Relaxed structures from a DFT study of interstitial H near the interface of amorphous Al2O3 on β-Ga2O3(-201)

They can include metastable forms and reference structures, such as a clean host or a free molecule. Learned potentials proposed many of the starting structures, and made any amorphous part.

A periodic cell (Al48Ga60HO162, charge -1), relaxed in r2SCAN:
271
Lattice="10.5862 0 0 0.3246 10.5813 0 0 0 25.3893" pbc="T T T"
Al 0.476 9.881 0.008
Ga 5.98 8.644 0.122
Ga 3.695 6.628 0.21
Ga 9.904 2.229 0.325
Ga 7.851 0.1 0.423
Ga 1.706 4.207 0.403
O 3.39 4.822 0.833
O 5.463 6.907 0.81
O 1.003 2.651 1.082
O 0.413 5.48 1.078
O 7.61 9.043 1.057
O 4.777 9.918 1.113
O 9.618 0.433 1.177
O 3.894 1.876 1.236
O 6.222 3.982 1.169
O 8.406 6.094 1.16
O 6.674 1.388 1.286
O 2.635 7.655 1.301
O 10.499 8.455 1.315
O 1.869 10.388 1.307
O 8.828 3.345 1.414
Ga 6.473 5.845 2.025
Ga 4.353 3.727 2.084
Ga 2.094 1.57 2.214
Ga 1.054 7.147 2.233
Ga 8.707 7.987 2.185
Ga 3.229 9.243 2.17
Ga 5.088 0.756 2.412
Ga 7.286 2.86 2.485
Ga 9.4 4.91 2.47
Ga 10.859 10.08 2.616
O 4.953 5.272 3.144
O 2.782 3.171 3.176
O 7.141 7.321 3.173
O 3.33 0.357 3.298
O 5.515 2.494 3.337
O 9.906 6.684 3.26
O 7.681 4.607 3.359
O 2.082 6.002 3.436
O 4.302 8.16 3.431
O 1.501 8.805 3.409
O 0.648 1.045 3.485
O 9.278 9.414 3.463
O 6.466 10.225 3.524
O 8.341 1.735 3.611
O 10.534 3.899 3.576
Ga 3.795 6.466 3.955
Ga 6.004 8.502 4.018
Ga 10.028 2.231 4.148
Ga 1.675 4.325 4.068
Ga 7.81 0.068 4.157
Ga 3.191 0.516 5.149
Ga 9.753 6.876 5.126
Ga 5.376 2.639 5.19
Ga 7.56 4.761 5.203
Ga 1.38 8.949 5.245
O 4.891 0.951 5.721
O 9.264 5.201 5.727
O 0.847 7.273 5.743
O 7.073 3.075 5.751
O 3.065 9.428 5.754
O 4.224 3.834 5.942
O 1.496 4.478 5.934
O 6.41 5.955 5.947
O 3.667 6.596 5.866
O 5.864 8.698 5.903
O 7.688 0.249 5.998
O 2.061 1.71 5.966
O 9.874 2.381 5.996
O 8.608 8.049 5.951
O 10.792 10.162 5.984
Ga 4.852 5.376 6.947
Ga 4.099 8.345 6.937
Ga 0.503 1.13 6.992
Ga 8.106 2.021 7.009
Ga 2.679 3.247 6.979
Ga 10.29 4.138 6.981
Ga 1.901 6.227 6.951
Ga 7.053 7.483 6.965
Ga 9.232 9.584 6.993
Ga 6.254 10.476 6.971
O 9.314 0.776 8.006
O 6.546 1.44 8.005
O 0.916 2.9 7.995
O 8.73 3.568 8.01
O 3.104 5.021 7.986
O 0.35 5.655 8.004
O 5.275 7.121 7.976
O 2.527 7.774 7.957
O 7.457 9.228 7.992
O 4.716 9.885 7.982
O 1.544 0.059 8.216
O 3.724 2.186 8.207
O 5.893 4.315 8.209
O 8.086 6.419 8.214
O 10.272 8.518 8.217
Ga 3.24 0.502 8.765
Ga 5.404 2.642 8.794
Ga 7.576 4.757 8.805
Ga 9.779 6.844 8.795
Ga 1.383 8.957 8.775
Ga 5.153 7.273 9.843
Ga 9.18 0.929 9.864
Ga 0.773 3.063 9.855
Ga 2.963 5.17 9.856
Ga 7.331 9.384 9.856
O 0.295 1.373 10.397
O 2.478 3.484 10.395
O 4.657 5.603 10.424
O 6.847 7.701 10.412
O 9.025 9.823 10.406
O 5.843 0.017 10.602
O 3.107 0.655 10.621
O 8.018 2.136 10.62
O 10.195 4.263 10.615
O 3.986 8.462 10.61
O 1.24 9.108 10.629
O 5.279 2.789 10.652
O 7.454 4.91 10.667
O 1.806 6.362 10.652
O 9.652 7.01 10.656
Ga 1.334 0.302 11.627
Ga 4.622 10.01 11.628
Ga 6.465 1.551 11.653
Ga 3.515 2.431 11.662
Ga 8.651 3.677 11.658
Ga 5.68 4.551 11.705
Ga 0.239 5.788 11.686
Ga 7.869 6.654 11.705
Ga 2.431 7.896 11.664
Ga 10.066 8.758 11.666
O 1.965 1.834 12.629
O 10.684 10.314 12.618
O 4.711 1.195 12.715
O 6.912 3.32 12.729
O 4.105 3.983 12.654
O 6.296 6.096 12.692
O 8.503 8.202 12.654
O 2.853 9.632 12.663
O 7.511 0.47 12.827
O 9.702 2.599 12.823
O 1.28 4.696 12.839
O 9.095 5.439 12.755
O 0.663 7.563 12.785
O 5.671 8.938 12.816
O 3.44 6.868 12.938
Ga 9.206 0.924 13.37
Ga 0.806 3.022 13.405
Ga 7.349 9.382 13.42
Ga 2.944 5.174 13.454
Ga 5.135 7.307 13.457
Al 2.759 9.763 14.439
Al 4.632 1.236 14.533
Al 6.865 3.406 14.533
Al 9.102 5.537 14.582
Al 0.529 7.685 14.616
O 4.421 10.169 14.919
O 6.266 1.789 14.983
O 1.265 0.278 15.137
O 8.521 3.916 15.056
O 10.737 6.007 15.095
O 9.061 1.026 15.193
O 0.718 2.949 15.226
O 5.627 4.552 15.179
O 2.132 8.276 15.168
O 2.848 5.071 15.258
O 7.952 6.722 15.254
O 5.293 7.416 15.3
O 7.235 9.534 15.255
O 3.485 2.331 15.366
O 9.95 8.819 15.384
Al 6.385 6.099 15.872
Al 7.258 0.736 16.145
Al 1.804 1.721 16.053
Al 4.03 3.919 16.102
Al 9.621 2.762 16.213
Al 5.507 9.097 16.177
Al 10.485 10.4 16.214
Al 1.339 5.204 16.447
Al 8.389 8.373 16.385
O 5.576 0.189 17.033
O 7.937 2.329 17.031
Al 2.29 8.373 16.993
O 0.091 1.411 17.115
O 10.465 4.212 17.184
O 8.683 10.276 17.248
O 1.421 6.844 17.297
O 6.7 8.173 17.346
O 3.913 9.08 17.26
O 2.658 4.249 17.445
O 6.844 5.339 17.368
O 0.986 9.513 17.497
O 2.571 1.047 17.566
O 5.086 3.51 17.645
O 9.213 7.289 17.615
Al 4.049 0.166 17.942
Al 6.937 3.438 18.077
Al 8.129 6.045 18.33
Al 1.036 0.542 18.45
Al 10.798 7.522 18.607
Al 3.828 4.123 18.734
Al 7.85 0.566 18.868
O 8.356 4.33 18.925
Al 10.102 4.312 18.889
Al 6.61 8.336 19.13
O 6.645 1.919 19.173
H 0.997 1.953 19.468
O 10.435 5.985 19.472
O 2.118 7.764 19.616
O 4.368 0.43 19.693
O 4.276 5.542 19.666
O 7.467 6.875 19.725
O 4.905 8.349 19.716
O 7.566 9.677 19.735
O 9.272 0.691 19.864
O 10.264 8.6 19.914
O 3.498 2.934 19.988
O 1.604 10.423 20.015
Al 3.644 7.124 20.126
Al 5.213 2.047 20.291
O 0.316 3.763 20.292
Al 1.884 3.084 20.739
Al 4.358 9.69 20.816
Al 0.114 1.041 20.938
Al 1.241 8.852 20.862
Al 9.072 9.57 20.897
O 5.832 3.681 20.995
Al 0.382 5.537 21.148
Al 5.094 5.276 21.367
Al 8.059 6.481 21.37
O 1.943 4.697 21.684
O 4.145 6.826 21.814
O 2.922 9.29 21.832
O 1.586 1.791 21.896
O 9.245 5.203 21.872
O 0.877 7.167 21.924
O 8.654 8.03 21.943
O 5.4 1.452 21.994
O 10.6 10.149 21.973
O 6.478 6.225 22.066
O 5.545 9.292 22.083
O 9.553 2.142 22.261
O 8.148 10.55 22.314
Al 6.163 0.038 22.743
Al 5.665 3.106 22.782
Al 5.525 7.61 22.814
Al 8.946 3.686 22.873
O 4.448 4.444 22.888
Al 9.267 0.613 23.216
Al 2.779 4.726 23.2
O 7.253 3.649 23.511
Al 1.755 1.678 23.636
Al 3.109 9.336 23.594
Al 0.983 7.271 23.653
Al 8.645 8.235 23.689
O 6.936 7.923 24.01
O 3.064 0.479 24.094
O 2.127 3.35 24.135
O 2.222 6.081 24.238
O 9.882 6.988 24.241
O 4.3 8.109 24.22
O 1.519 8.854 24.256
O 0.274 0.972 24.358
O 5.312 2.371 24.426
O 9.803 4.076 24.426
O 9.409 9.686 24.418
O 6.21 10.453 24.507
O 8.28 1.622 24.699
Al 4.501 0.934 25.135
Al 6.859 2.842 25.154
Al 9.602 5.605 25.29

A periodic cell (Al48Ga60HO162, charge -1), relaxed in r2SCAN:
271
Lattice="10.5862 0 0 0.3246 10.5813 0 0 0 25.3893" pbc="T T T"
Al 0.431 9.918 0.036
Ga 5.95 8.656 0.112
Ga 3.658 6.646 0.22
Ga 9.854 2.243 0.343
Ga 7.804 0.123 0.419
Ga 1.671 4.227 0.436
O 3.359 4.844 0.835
O 5.428 6.925 0.804
O 7.576 9.059 1.044
O 0.965 2.663 1.089
O 6.194 3.995 1.145
O 0.371 5.5 1.076
O 4.742 9.932 1.107
O 9.566 0.454 1.19
O 3.864 1.895 1.235
O 8.366 6.119 1.171
O 6.623 1.405 1.271
O 2.594 7.676 1.3
O 10.468 8.478 1.322
O 1.828 10.417 1.323
O 8.816 3.37 1.434
Ga 6.449 5.869 2.024
Ga 4.328 3.744 2.084
Ga 2.062 1.59 2.227
Ga 8.674 8.013 2.187
Ga 3.199 9.264 2.171
Ga 1.023 7.174 2.254
Ga 5.057 0.775 2.412
Ga 7.258 2.881 2.465
Ga 9.376 4.933 2.481
Ga 10.827 10.104 2.636
O 4.931 5.291 3.133
O 2.755 3.193 3.17
O 7.112 7.346 3.169
O 3.305 0.376 3.3
O 5.493 2.517 3.331
O 9.884 6.706 3.265
O 7.652 4.628 3.356
O 2.064 6.018 3.433
O 4.278 8.176 3.424
O 1.476 8.825 3.416
O 0.616 1.069 3.493
O 9.244 9.435 3.463
O 6.441 10.245 3.517
O 8.31 1.757 3.603
O 10.516 3.922 3.581
Ga 3.778 6.482 3.957
Ga 5.978 8.524 4.021
Ga 9.995 2.257 4.149
Ga 1.656 4.344 4.076
Ga 7.781 0.092 4.159
Ga 9.749 6.889 5.136
Ga 3.19 0.528 5.157
Ga 5.374 2.654 5.19
Ga 7.553 4.776 5.204
Ga 1.378 8.96 5.256
O 4.893 0.965 5.717
O 7.071 3.088 5.749
O 9.26 5.212 5.725
O 0.848 7.281 5.741
O 3.067 9.437 5.751
O 4.222 3.85 5.939
O 1.493 4.492 5.939
O 6.407 5.973 5.944
O 3.665 6.608 5.865
O 5.86 8.715 5.902
O 7.685 0.266 5.998
O 2.061 1.726 5.964
O 9.869 2.396 5.997
O 8.606 8.066 5.951
O 10.791 10.177 5.982
Ga 4.853 5.391 6.948
Ga 4.101 8.36 6.944
Ga 0.504 1.145 6.992
Ga 8.107 2.038 7.014
Ga 2.681 3.26 6.982
Ga 10.29 4.152 6.986
Ga 1.902 6.24 6.957
Ga 7.053 7.499 6.967
Ga 9.233 9.6 6.994
Ga 6.256 10.493 6.977
O 9.321 0.791 8.004
O 6.548 1.457 8.003
O 0.922 2.912 7.995
O 8.733 3.583 8.009
O 3.11 5.034 7.988
O 0.351 5.67 8.001
O 5.28 7.136 7.977
O 2.529 7.789 7.954
O 7.463 9.244 7.992
O 4.717 9.901 7.979
O 1.551 0.071 8.211
O 3.732 2.198 8.204
O 5.901 4.329 8.203
O 8.094 6.432 8.206
O 10.281 8.531 8.211
Ga 3.246 0.516 8.77
Ga 5.41 2.659 8.796
Ga 7.582 4.774 8.807
Ga 9.785 6.86 8.796
Ga 1.39 8.971 8.779
Ga 9.207 0.938 9.865
Ga 0.799 3.069 9.859
Ga 2.991 5.178 9.863
Ga 5.179 7.282 9.851
Ga 7.355 9.396 9.86
O 0.325 1.376 10.395
O 2.505 3.49 10.395
O 4.687 5.608 10.421
O 6.877 7.709 10.402
O 9.055 9.83 10.398
O 5.865 0.028 10.596
O 3.129 0.664 10.624
O 8.047 2.147 10.616
O 10.227 4.271 10.619
O 4.011 8.474 10.609
O 1.267 9.114 10.632
O 5.304 2.803 10.652
O 7.485 4.921 10.665
O 1.837 6.37 10.656
O 9.682 7.018 10.653
Ga 1.366 0.31 11.635
Ga 6.493 1.561 11.648
Ga 4.653 10.016 11.633
Ga 3.544 2.443 11.666
Ga 8.68 3.688 11.658
Ga 5.712 4.564 11.716
Ga 0.272 5.795 11.689
Ga 7.902 6.667 11.706
Ga 2.465 7.904 11.671
Ga 10.096 8.765 11.665
O 1.996 1.844 12.635
O 8.533 8.216 12.642
O 10.715 10.318 12.616
O 4.744 1.208 12.705
O 6.951 3.33 12.723
O 4.134 3.993 12.659
O 6.33 6.114 12.679
O 2.885 9.644 12.671
O 7.536 0.47 12.813
O 9.739 2.601 12.809
O 9.139 5.453 12.755
O 0.7 7.565 12.783
O 5.701 8.941 12.815
O 1.318 4.705 12.851
O 3.481 6.874 12.937
Ga 9.227 0.93 13.35
Ga 0.834 3.031 13.408
Ga 7.378 9.383 13.429
Ga 2.981 5.187 13.471
Ga 5.175 7.309 13.479
Al 4.686 1.257 14.52
Al 6.923 3.426 14.535
Al 2.806 9.786 14.452
Al 9.165 5.545 14.588
Al 0.587 7.679 14.61
O 4.467 10.202 14.924
O 6.318 1.802 14.972
O 8.595 3.913 15.024
O 1.302 0.304 15.141
O 5.711 4.606 15.143
O 0.217 6.006 15.115
O 9.098 1.016 15.175
O 0.758 2.963 15.235
O 8.044 6.76 15.248
O 2.186 8.28 15.156
O 2.913 5.109 15.28
O 5.35 7.42 15.31
O 7.287 9.532 15.255
O 3.565 2.361 15.372
O 10.003 8.803 15.373
Al 6.484 6.133 15.907
Al 1.88 1.768 16.04
Al 7.31 0.722 16.123
Al 4.118 3.98 16.095
Al 9.645 2.769 16.21
Al 5.534 9.111 16.216
Al 10.508 10.392 16.169
Al 8.47 8.34 16.405
Al 1.388 5.161 16.464
O 7.974 2.338 16.999
Al 2.396 8.347 16.97
O 5.695 0.16 17.051
O 0.078 1.389 17.142
O 10.476 4.208 17.197
O 8.734 10.239 17.236
O 7.139 5.278 17.284
O 1.563 6.794 17.347
O 6.758 8.087 17.32
O 3.977 9.105 17.264
O 2.643 4.083 17.405
O 2.538 1.004 17.532
O 1.025 9.437 17.46
O 5.191 3.856 17.602
O 9.357 7.248 17.676
Al 4.179 0.455 17.985
Al 7.016 3.46 18.078
Al 1.057 0.41 18.295
H 4.52 2.033 18.385
Al 8.31 5.966 18.351
Al 3.809 3.967 18.721
Al 0.361 7.461 18.668
Al 7.782 0.501 18.837
Al 10.214 4.096 18.929
O 8.473 4.269 19.022
Al 6.599 8.233 19.095
O 6.71 1.923 19.159
O 10.684 5.757 19.549
O 2.086 7.894 19.646
O 4.084 5.47 19.667
O 7.497 6.787 19.69
O 4.915 8.207 19.734
O 7.521 9.591 19.707
O 4.365 0.3 19.77
O 9.122 0.631 19.922
O 0.409 2.857 19.891
O 10.288 8.562 19.939
O 1.134 0.152 19.972
O 3.399 2.95 20.124
Al 3.563 7.082 20.096
Al 5.161 1.979 20.162
Al 4.369 9.565 20.811
Al 10.497 1.24 20.917
Al 1.861 3.068 20.877
O 5.776 3.676 20.924
Al 1.208 9.084 20.872
Al 9.032 9.559 20.867
Al 4.975 5.232 21.306
Al 0.28 5.828 21.304
Al 7.945 6.454 21.369
O 1.585 4.654 21.72
O 9.205 5.215 21.839
O 4.026 6.8 21.81
O 2.87 9.374 21.804
O 5.407 1.436 21.933
O 8.614 7.982 21.919
O 1.494 1.799 21.989
O 6.362 6.195 22.038
O 0.869 7.316 22.02
O 10.574 10.205 21.952
O 5.505 9.243 22.113
O 9.442 2.171 22.25
O 8.113 10.473 22.347
Al 6.115 0.027 22.72
Al 5.58 3.079 22.699
O 4.266 4.365 22.766
Al 5.444 7.57 22.825
Al 8.855 3.711 22.885
Al 9.226 0.609 23.217
Al 2.631 4.746 23.171
O 7.155 3.672 23.468
Al 3.073 9.373 23.577
Al 1.707 1.694 23.698
Al 0.947 7.345 23.748
Al 8.588 8.269 23.66
O 6.889 7.897 24
O 3.02 0.497 24.119
O 2.046 3.385 24.161
O 2.16 6.103 24.241
O 4.234 8.106 24.208
O 9.833 7.02 24.251
O 1.498 8.921 24.293
O 0.204 1.005 24.381
O 5.239 2.377 24.382
O 9.709 4.117 24.415
O 9.38 9.698 24.423
O 6.165 10.456 24.494
O 8.224 1.653 24.692
Al 4.466 0.943 25.137
Al 6.777 2.861 25.109
Al 9.551 5.634 25.298

A periodic cell (Al48Ga60HO162, charge -1), relaxed in r2SCAN:
271
Lattice="10.5862 0 0 0.3246 10.5813 0 0 0 25.3893" pbc="T T T"
Al 0.433 9.911 0.03
Ga 5.931 8.673 0.084
Ga 3.65 6.64 0.187
Ga 7.799 0.124 0.437
Ga 9.85 2.239 0.356
Ga 1.672 4.237 0.459
O 5.425 6.93 0.767
O 3.35 4.862 0.881
O 7.569 9.05 1.025
O 0.953 2.668 1.117
O 0.36 5.507 1.087
O 4.739 9.933 1.117
O 9.559 0.444 1.201
O 6.181 4.004 1.191
O 8.35 6.113 1.179
O 6.622 1.409 1.297
O 3.849 1.892 1.256
O 2.59 7.67 1.286
O 10.464 8.47 1.318
O 1.822 10.409 1.322
O 8.788 3.367 1.431
Ga 6.426 5.878 2.013
Ga 4.32 3.749 2.103
Ga 2.058 1.588 2.237
Ga 1.02 7.166 2.247
Ga 8.664 8.007 2.178
Ga 3.196 9.255 2.157
Ga 5.048 0.773 2.421
Ga 7.249 2.884 2.504
Ga 9.363 4.929 2.49
Ga 10.823 10.092 2.634
O 4.931 5.298 3.15
O 2.752 3.188 3.192
O 7.099 7.345 3.159
O 3.298 0.367 3.307
O 9.874 6.7 3.268
O 5.485 2.511 3.352
O 7.657 4.619 3.379
O 2.052 6.018 3.444
O 4.267 8.175 3.425
O 1.47 8.813 3.414
O 0.614 1.055 3.502
O 9.237 9.423 3.46
O 6.437 10.241 3.522
O 8.31 1.749 3.617
O 10.507 3.916 3.587
Ga 3.767 6.482 3.959
Ga 5.969 8.519 4.017
Ga 1.647 4.342 4.081
Ga 7.779 0.082 4.161
Ga 9.997 2.247 4.155
Ga 9.748 6.877 5.136
Ga 3.187 0.517 5.159
Ga 5.371 2.642 5.206
Ga 7.556 4.762 5.221
Ga 1.377 8.948 5.252
O 4.888 0.952 5.728
O 9.262 5.204 5.74
O 7.069 3.075 5.764
O 0.844 7.273 5.75
O 3.062 9.427 5.757
O 4.221 3.84 5.949
O 1.491 4.483 5.945
O 3.662 6.601 5.87
O 5.858 8.702 5.902
O 7.684 0.252 6.002
O 2.06 1.714 5.971
O 9.87 2.384 6.004
O 6.407 5.96 5.952
O 8.605 8.053 5.954
O 10.79 10.163 5.985
Ga 4.852 5.38 6.95
Ga 4.1 8.347 6.942
Ga 0.504 1.131 6.992
Ga 8.108 2.022 7.019
Ga 2.68 3.25 6.984
Ga 10.292 4.14 6.993
Ga 1.901 6.23 6.961
Ga 7.053 7.486 6.965
Ga 9.233 9.585 6.993
Ga 6.256 10.478 6.978
O 9.321 0.774 8.009
O 6.55 1.439 8.009
O 0.923 2.899 8
O 8.736 3.567 8.018
O 3.111 5.024 7.991
O 0.354 5.656 8.011
O 5.282 7.124 7.977
O 2.531 7.776 7.959
O 7.463 9.227 7.993
O 4.719 9.886 7.983
O 1.549 0.06 8.214
O 3.732 2.187 8.206
O 5.9 4.317 8.208
O 8.091 6.419 8.213
O 10.277 8.52 8.218
Ga 3.246 0.504 8.764
Ga 5.412 2.644 8.794
Ga 7.583 4.758 8.807
Ga 9.784 6.846 8.796
Ga 1.388 8.959 8.775
Ga 5.187 7.265 9.845
Ga 9.211 0.919 9.869
Ga 0.805 3.051 9.861
Ga 2.995 5.164 9.863
Ga 7.361 9.374 9.858
O 0.327 1.36 10.399
O 2.511 3.476 10.396
O 4.692 5.595 10.424
O 6.882 7.69 10.411
O 9.056 9.812 10.408
O 5.88 0.013 10.596
O 3.136 0.649 10.619
O 8.054 2.128 10.622
O 10.233 4.25 10.626
O 4.02 8.457 10.603
O 1.268 9.099 10.63
O 5.313 2.786 10.651
O 7.49 4.898 10.669
O 1.838 6.355 10.65
O 9.68 6.997 10.657
Ga 1.37 0.292 11.633
Ga 4.66 10.004 11.618
Ga 6.505 1.542 11.65
Ga 3.551 2.428 11.664
Ga 8.688 3.665 11.663
Ga 5.719 4.539 11.706
Ga 0.278 5.777 11.687
Ga 7.912 6.642 11.706
Ga 2.47 7.887 11.656
Ga 10.1 8.748 11.665
O 2.001 1.827 12.625
O 4.142 3.981 12.65
O 10.723 10.297 12.622
O 4.758 1.192 12.699
O 6.954 3.303 12.732
O 6.344 6.081 12.683
O 8.544 8.189 12.658
O 2.897 9.622 12.655
O 7.555 0.462 12.831
O 9.744 2.584 12.824
O 1.327 4.693 12.846
O 9.141 5.423 12.763
O 0.695 7.545 12.776
O 5.717 8.929 12.795
O 3.483 6.858 12.924
Ga 9.251 0.911 13.377
Ga 0.846 3.018 13.4
Ga 5.181 7.295 13.431
Ga 7.389 9.372 13.417
Ga 2.99 5.169 13.469
Al 2.828 9.749 14.433
Al 4.686 1.234 14.512
Al 6.92 3.385 14.538
Al 9.166 5.502 14.594
Al 0.571 7.662 14.598
O 4.492 10.169 14.897
O 6.319 1.763 14.995
O 1.334 0.268 15.121
O 8.579 3.882 15.059
O 0.214 5.987 15.108
O 2.179 8.246 15.126
O 9.132 1.003 15.206
O 0.771 2.955 15.225
O 5.691 4.543 15.165
O 3.544 2.363 15.283
O 2.913 5.091 15.275
O 8.047 6.702 15.279
O 5.379 7.397 15.258
O 7.297 9.517 15.251
O 10.026 8.791 15.415
Al 6.458 6.093 15.863
Al 1.895 1.734 16.001
Al 7.314 0.689 16.133
Al 4.09 3.913 16.087
Al 9.684 2.73 16.234
Al 5.586 9.069 16.151
Al 10.553 10.386 16.227
Al 8.485 8.332 16.429
Al 1.376 5.155 16.454
Al 2.379 8.298 16.923
O 7.99 2.287 17.04
O 5.652 0.1 17.098
O 0.215 1.372 17.13
O 4.009 8.962 17.148
O 10.483 4.19 17.202
O 8.744 10.228 17.245
O 6.925 5.288 17.336
O 1.529 6.789 17.342
O 6.781 8.081 17.319
O 2.745 1.063 17.448
O 2.651 4.152 17.42
O 1.113 9.465 17.488
O 5.11 3.545 17.631
O 9.328 7.232 17.688
Al 4.071 0.027 18.03
Al 6.98 3.441 18.058
Al 1.313 0.412 18.314
Al 8.18 6.006 18.32
Al 3.813 4.072 18.723
Al 0.35 7.432 18.7
Al 7.75 0.542 18.819
Al 10.139 4.192 18.927
O 8.398 4.319 18.948
Al 6.599 8.271 19.098
O 6.676 1.982 19.163
H 3.066 9.889 19.153
O 10.595 5.824 19.563
O 4.598 0.478 19.718
O 4.201 5.512 19.658
O 7.467 6.821 19.703
O 2.015 7.725 19.744
O 4.898 8.289 19.677
O 7.538 9.617 19.693
O 9.076 0.686 19.918
O 1.244 0.991 19.902
O 10.338 8.663 19.9
O 3.513 2.881 19.979
O 0.217 3.148 20.103
Al 3.599 7.106 20.091
Al 5.288 2.07 20.31
Al 1.878 2.669 20.61
Al 4.207 9.727 20.63
Al 9.036 9.611 20.843
Al 10.364 1.392 20.921
O 5.823 3.724 21.02
Al 1.129 8.799 21.064
Al 0.331 5.671 21.296
Al 5.006 5.28 21.361
Al 7.976 6.469 21.367
O 1.701 4.637 21.655
O 2.759 9.414 21.75
O 4.046 6.846 21.79
O 9.199 5.199 21.861
O 8.659 8.001 21.886
O 10.585 10.232 21.887
O 5.444 1.508 22.029
O 6.383 6.265 22.045
O 5.343 9.354 22.044
O 1.476 1.89 22.092
O 0.799 7.248 22.057
O 9.357 2.166 22.292
O 8.093 10.448 22.356
Al 6.08 0.018 22.715
Al 5.591 3.145 22.811
O 4.303 4.431 22.831
Al 5.418 7.664 22.763
Al 8.842 3.73 22.925
Al 2.617 4.686 23.137
Al 9.214 0.598 23.231
Al 3.066 9.398 23.529
O 7.164 3.721 23.565
Al 8.585 8.296 23.626
Al 1.704 1.717 23.754
Al 0.933 7.303 23.793
O 6.866 7.997 23.93
O 3.013 0.502 24.129
O 2.078 3.387 24.226
O 2.163 6.076 24.236
O 4.219 8.136 24.18
O 9.803 7.02 24.266
O 1.488 8.91 24.261
O 0.194 1.003 24.401
O 9.734 4.111 24.436
O 9.396 9.696 24.413
O 5.235 2.416 24.457
O 6.14 10.477 24.493
O 8.213 1.64 24.713
Al 4.453 0.956 25.147
Al 6.789 2.86 25.178
Al 9.536 5.629 25.309
